Relaxed crystal structures

MnICl (C2/m), relaxed in r2SCAN+U:
{"group": "C2/m", "cell": {"a": 14.281, "b": 3.996, "c": 6.735, "beta": 109.2}, "sites": [["Mn", "4i", 0.2507, 0, 0.2595], ["Cl", "4i", 0.3453, 0, 0.6529], ["I", "4i", 0.1194, 0, 0.8284]]}

MnICl (P-3m1), relaxed in r2SCAN+U:
{"group": "P-3m1", "cell": {"a": 3.977, "c": 13.148}, "sites": [["Mn", "1a", 0, 0, 0], ["Mn", "1b", 0, 0, 0.5], ["I", "2d", "1/3", "2/3", 0.1325], ["Cl", "2d", "1/3", "2/3", 0.5967]]}

Cs2PbMnCl6 (Fm-3m), relaxed in r2SCAN:
{"group": "Fm-3m", "cell": {"a": 10.745}, "sites": [["Cs", "8c", 0.25, 0.25, 0.25], ["Mn", "4a", 0, 0, 0], ["Pb", "4b", 0.5, 0.5, 0.5], ["Cl", "24e", 0.2348, 0, 0]]}

Cs2MnGeCl6 (Fm-3m), relaxed in r2SCAN:
{"group": "Fm-3m", "cell": {"a": 10.396}, "sites": [["Cs", "8c", 0.25, 0.25, 0.25], ["Mn", "4a", 0, 0, 0], ["Ge", "4b", 0.5, 0.5, 0.5], ["Cl", "24e", 0.2438, 0, 0]]}
